Relaxed structures: In0.625Ga0.375As0.9375P0.0625/In0.625Al0.375As0.9375P0.0625 on In0.625Al0.375As0.9375P0.0625(001)

Each layer is strained to the substrate's lattice, and an alloy is one quasirandom cell.

Bulk In0.625Ga0.375As0.9375P0.0625, strained in its (001) plane (15 As, 6 Ga, 10 In and 1 P atoms), relaxed in r2SCAN+rVV10:
32
Lattice="8.3665 0 0 0 8.3665 0 0 0 11.8116" pbc="T T T"
Ga 4.225 4.215 0.694
In 8.331 4.219 0.69
Ga 4.264 8.328 0.727
In 8.29 8.324 0.726
As 2.19 0.001 2.068
As 2.191 4.182 2.073
As 6.179 4.289 2.191
P 6.174 8.259 2.183
In 6.237 2.047 3.604
In 2.126 2.089 3.637
In 2.119 6.278 3.631
Ga 6.227 6.324 3.591
As 8.24 6.286 5.029
As 4.295 6.286 5.091
As 4.191 2.088 5.213
As 8.356 2.087 5.152
In 4.226 4.226 6.693
In 8.317 4.225 6.676
In 4.219 8.329 6.703
In 8.323 8.329 6.688
As 2.098 4.29 8.206
As 2.097 8.258 8.208
As 6.262 0.001 8.322
As 6.263 4.182 8.321
Ga 2.131 6.28 9.649
In 2.133 2.085 9.663
Ga 6.243 2.091 9.67
Ga 6.25 6.274 9.656
As 0.004 6.282 10.921
As 8.261 2.08 11.032
As 4.199 6.279 11.085
As 4.301 2.083 11.194

Bulk In0.625Al0.375As0.9375P0.0625, strained in its (001) plane (6 Al, 15 As, 10 In and 1 P atoms), relaxed in r2SCAN+rVV10:
32
Lattice="8.3665 0 0 0 8.3665 0 0 0 11.8052" pbc="T T T"
Al 4.222 4.213 0.688
In 8.329 4.22 0.69
Al 4.259 8.329 0.726
In 8.29 8.324 0.723
As 2.188 -0.001 2.066
As 2.191 4.183 2.07
As 6.172 4.293 2.189
P 6.169 8.255 2.18
In 6.239 2.049 3.598
In 2.12 2.089 3.634
In 2.118 6.278 3.635
Al 6.237 6.323 3.593
As 8.244 6.286 5.033
As 4.301 6.285 5.087
As 4.19 2.088 5.206
As 8.354 2.087 5.15
In 4.226 4.224 6.689
In 8.319 4.223 6.675
In 4.219 8.33 6.699
In 8.326 8.331 6.687
As 2.098 4.292 8.206
As 2.098 8.257 8.208
As 6.264 0 8.324
As 6.264 4.183 8.324
Al 2.13 6.28 9.647
Al 6.247 6.275 9.648
In 2.139 2.086 9.659
Al 6.243 2.091 9.656
As 0.001 6.282 10.902
As 8.26 2.081 11.019
As 4.196 6.28 11.078
As 4.309 2.081 11.193

A superlattice of the two layers (9 Al, 44 As, 9 Ga, 30 In and 4 P atoms), relaxed in r2SCAN:
96
Lattice="8.3665 0 0 0 8.3665 0 0 0 35.4252" pbc="T T T"
In 8.317 4.225 0.62
Ga 4.236 4.218 0.7
In 8.289 8.322 0.679
Ga 4.266 8.328 0.757
As 2.17 4.206 2.038
As 2.172 8.348 2.06
As 6.198 4.275 2.181
P 6.193 8.275 2.181
In 6.247 2.05 3.614
In 2.117 2.097 3.601
In 2.109 6.274 3.635
Ga 6.235 6.324 3.574
As 8.236 6.285 5.03
As 0.002 2.09 5.15
As 4.299 6.284 5.079
As 4.178 2.091 5.196
In 4.227 4.226 6.688
In 8.317 4.226 6.673
In 4.218 8.331 6.696
In 8.325 8.33 6.683
As 2.095 4.291 8.203
As 2.095 8.258 8.206
As 6.265 0.003 8.32
As 6.267 4.18 8.32
Ga 2.123 6.279 9.648
In 2.124 2.086 9.662
Ga 6.25 2.092 9.676
Ga 6.257 6.273 9.658
As 0.005 6.278 10.947
As 8.261 2.082 11.058
As 4.194 6.276 11.073
As 4.296 2.085 11.18
Ga 4.217 4.215 12.493
In 8.337 4.218 12.545
Ga 4.26 8.328 12.517
In 8.291 8.323 12.57
As 2.216 0.007 13.889
As 2.218 4.173 13.918
As 6.147 4.294 14.008
P 6.14 8.253 13.993
In 6.183 2.045 15.404
Ga 6.168 6.326 15.417
In 2.196 2.074 15.492
In 2.176 6.289 15.455
As 8.248 6.296 16.742
As 8.339 2.071 16.868
As 4.291 6.294 17.038
As 4.234 2.072 17.162
In 8.311 4.224 18.341
Al 4.235 4.215 18.413
In 8.285 8.322 18.397
Al 4.266 8.33 18.473
As 2.171 4.209 19.751
As 2.172 8.345 19.772
As 6.189 4.281 19.9
P 6.187 8.27 19.9
In 2.111 2.097 21.315
In 6.248 2.052 21.327
Al 6.245 6.323 21.298
In 2.11 6.274 21.358
As 4.306 6.283 22.794
As 8.239 6.284 22.752
As 0 2.09 22.866
As 4.177 2.09 22.908
In 4.224 4.224 24.404
In 8.318 4.223 24.393
In 4.216 8.331 24.411
In 8.326 8.332 24.402
As 2.094 4.293 25.923
As 2.095 8.255 25.926
As 6.265 0.001 26.041
As 6.265 4.182 26.041
In 2.129 2.086 27.378
Al 6.248 2.091 27.378
Al 2.121 6.278 27.366
Al 6.251 6.273 27.369
As 0 6.278 28.643
As 8.257 2.083 28.76
As 4.19 6.278 28.782
As 4.305 2.083 28.897
Al 4.213 4.212 30.195
Al 4.254 8.328 30.225
In 8.333 4.218 30.254
In 8.29 8.324 30.275
As 2.214 0.007 31.592
As 2.217 4.174 31.62
As 6.138 4.298 31.713
P 6.135 8.249 31.697
In 6.189 2.047 33.106
Al 6.184 6.326 33.122
In 2.188 2.075 33.195
In 2.175 6.289 33.164
As 8.251 6.296 34.448
As 8.338 2.071 34.576
As 4.298 6.294 34.733
As 4.234 2.073 34.853
